Relaxed structures: Fm-3m GeTe(111) on R-3m CsICl2(11-20)

6 cells of GeTe(111) on 2 of CsICl2(11-20), with [1-10] along [2-201]; the film is strained by −1.1% and −2.9% in the plane and +1.9% along its normal. The learned potential PET-MAD placed the film on the substrate, for up to three pairs of terminations. DFT then relaxed up to 6 Å on each side of the interface, with the rest of the substrate held and the rest of the film rigid, and the same atoms of each slab alone.

The interface (24 Cl, 12 Cs, 42 Ge, 12 I and 42 Te atoms), relaxed in r2SCAN+rVV10:
132
Lattice="-1.7009 8.1012 0 -10.8871 0 0 0 0 56" pbc="T T F"
I -9.874 8.097 6.537
I -4.431 8.097 6.537
Cl -6.341 1.787 6.58
Cl -0.897 1.787 6.58
Cl -11.703 6.301 6.583
Cl -6.259 6.301 6.583
Cs -9.018 4.049 6.888
Cs -3.574 4.049 6.888
Cs -7.154 8.097 9.772
Cs -1.71 8.097 9.772
Cl -8.199 2.339 9.868
Cl -2.756 2.339 9.868
I -6.299 4.047 9.869
I -0.856 4.047 9.869
Cl -9.843 5.757 9.863
Cl -4.399 5.757 9.863
I -8.165 0 12.981
I -2.722 0 12.981
Cl -6.251 1.688 12.981
Cl -0.808 1.688 12.981
Cs -9.016 4.051 12.981
Cs -3.572 4.051 12.981
Cl -11.78 6.413 12.981
Cl -6.337 6.413 12.981
Cs -5.444 0 16.1
Cs 0 0 16.1
Cl -8.208 2.363 16.1
Cl -2.764 2.363 16.1
I -6.294 4.051 16.1
I -0.85 4.051 16.1
Cl -9.824 5.739 16.1
Cl -4.38 5.739 16.1
Cl -6.297 6.346 19.13
I -8.181 0.026 19.245
Cl -6.28 1.75 19.218
Cl -11.775 6.431 19.24
I -4.407 8.084 19.227
Cl -0.829 1.705 19.313
Cs -9.027 4.033 19.327
Cs -3.539 4.057 19.389
Cs -7.113 7.987 22.009
Cs -10.815 0.058 22.409
I -11.662 4.149 22.424
Cl -4.434 5.8 22.419
I -6.233 3.999 22.651
Cl -8.027 2.169 22.775
Cl -2.884 1.528 23.337
Cl -9.522 6.558 23.761
Ge -11.973 5.239 24.968
Ge -4.325 2.101 25.104
Ge -7.34 0.041 25.442
Te -3.586 4.6 26.044
Te -10.497 3.667 26.679
Te -11.426 7.807 26.847
Te -2.698 0.82 26.945
Te -7.425 6.456 26.882
Te -6.699 2.5 27.115
Ge -2.05 3.285 28.045
Ge -9.825 5.897 28.273
Ge -5.055 0.574 28.47
Ge -8.891 1.759 28.614
Ge -5.967 4.519 28.803
Ge -2.83 7.37 28.923
Te -0.481 1.512 30.387
Te -8.217 4.248 30.42
Te -7.417 0.179 30.471
Te -4.324 2.908 30.486
Te -1.25 5.554 30.459
Te -5.176 6.966 30.507
Ge -2.75 1.091 32.114
Ge -6.663 2.441 32.114
Ge -10.575 3.791 32.114
Ge -3.601 5.141 32.114
Ge -7.513 6.492 32.114
Ge -11.426 7.842 32.114
Te -5.075 0.641 33.862
Te -8.988 1.991 33.862
Te -2.013 3.341 33.862
Te -5.926 4.691 33.862
Te -9.838 6.041 33.862
Te -2.863 7.392 33.862
Ge -7.4 0.191 35.612
Ge -0.425 1.541 35.612
Ge -4.338 2.891 35.612
Ge -8.25 4.241 35.612
Ge -1.276 5.591 35.612
Ge -5.188 6.941 35.612
Te -2.75 1.091 37.361
Te -6.663 2.441 37.361
Te -10.575 3.791 37.361
Te -3.601 5.141 37.361
Te -7.513 6.492 37.361
Te -11.426 7.842 37.361
Ge -5.075 0.641 39.11
Ge -8.988 1.991 39.11
Ge -2.013 3.341 39.11
Ge -5.926 4.691 39.11
Ge -9.838 6.041 39.11
Ge -2.863 7.392 39.11
Te -7.4 0.191 40.859
Te -0.425 1.541 40.859
Te -4.338 2.891 40.859
Te -8.25 4.241 40.859
Te -1.276 5.591 40.859
Te -5.188 6.941 40.859
Ge -2.75 1.091 42.608
Ge -6.663 2.441 42.608
Ge -10.575 3.791 42.608
Ge -3.601 5.141 42.608
Ge -7.513 6.492 42.608
Ge -11.426 7.842 42.608
Te -8.971 1.975 44.315
Te -5.909 4.675 44.315
Te -2.846 7.376 44.315
Te -5.077 0.642 44.419
Te -2.015 3.343 44.419
Te -9.84 6.043 44.419
Ge -7.465 0.266 45.909
Ge -4.403 2.966 45.909
Ge -1.341 5.666 45.909
Ge -0.474 1.601 46.397
Ge -8.299 4.302 46.397
Ge -5.237 7.002 46.397
Te -2.757 1.099 47.95
Te -10.582 3.8 47.95
Te -7.52 6.5 47.95
Te -6.661 2.448 48
Te -3.599 5.148 48
Te -11.424 7.849 48
Ge -9.023 2.038 49.385
Ge -5.961 4.739 49.385
Ge -2.899 7.439 49.385

The strained slab of Fm-3m GeTe(111) alone (42 Ge and 42 Te atoms), relaxed in r2SCAN+rVV10:
84
Lattice="-1.7009 8.1012 0 -10.8871 0 0 0 0 38.4" pbc="T T F"
Ge -7.339 0.106 7.306
Ge -4.276 2.806 7.306
Ge -1.214 5.506 7.305
Te -6.669 2.429 8.64
Te -3.606 5.129 8.64
Te -11.433 7.829 8.64
Te -2.709 1.031 8.671
Te -10.535 3.73 8.67
Te -7.475 6.432 8.671
Ge -5.01 0.56 10.214
Ge -1.948 3.261 10.215
Ge -9.775 5.96 10.214
Ge -8.941 1.927 10.702
Ge -5.879 4.627 10.702
Ge -2.817 7.328 10.703
Te -0.433 1.533 12.187
Te -8.258 4.233 12.186
Te -5.196 6.934 12.187
Te -7.399 0.18 12.258
Te -4.337 2.881 12.258
Te -1.275 5.581 12.259
Ge -2.761 1.086 13.955
Ge -6.673 2.436 13.955
Ge -10.586 3.787 13.955
Ge -3.611 5.137 13.955
Ge -7.524 6.487 13.955
Ge -11.436 7.837 13.955
Te -5.086 0.636 15.704
Te -8.998 1.986 15.704
Te -2.024 3.337 15.704
Te -5.936 4.687 15.704
Te -9.849 6.037 15.704
Te -2.874 7.387 15.704
Ge -7.411 0.186 17.453
Ge -0.436 1.536 17.453
Ge -4.349 2.886 17.453
Ge -8.261 4.237 17.453
Ge -1.286 5.587 17.453
Ge -5.199 6.937 17.453
Te -2.761 1.086 19.202
Te -6.673 2.436 19.202
Te -10.586 3.787 19.202
Te -3.611 5.137 19.202
Te -7.524 6.487 19.202
Te -11.436 7.837 19.202
Ge -5.086 0.636 20.951
Ge -8.998 1.986 20.951
Ge -2.024 3.337 20.951
Ge -5.936 4.687 20.951
Ge -9.849 6.037 20.951
Ge -2.874 7.387 20.951
Te -7.411 0.186 22.7
Te -0.436 1.536 22.7
Te -4.349 2.886 22.7
Te -8.261 4.237 22.7
Te -1.286 5.587 22.7
Te -5.199 6.937 22.7
Ge -2.761 1.086 24.449
Ge -6.673 2.436 24.449
Ge -10.586 3.787 24.449
Ge -3.611 5.137 24.449
Ge -7.524 6.487 24.449
Ge -11.436 7.837 24.449
Te -8.981 1.97 26.157
Te -5.919 4.671 26.157
Te -2.857 7.371 26.157
Te -5.088 0.638 26.26
Te -2.026 3.338 26.26
Te -9.851 6.039 26.26
Ge -7.476 0.261 27.75
Ge -4.413 2.962 27.75
Ge -1.351 5.662 27.75
Ge -0.484 1.597 28.239
Ge -8.309 4.297 28.239
Ge -5.247 6.998 28.239
Te -2.768 1.095 29.791
Te -6.672 2.443 29.841
Te -10.593 3.795 29.791
Te -3.61 5.144 29.841
Te -7.531 6.496 29.791
Te -11.435 7.844 29.841
Ge -9.034 2.034 31.227
Ge -5.972 4.734 31.227
Ge -2.91 7.435 31.227
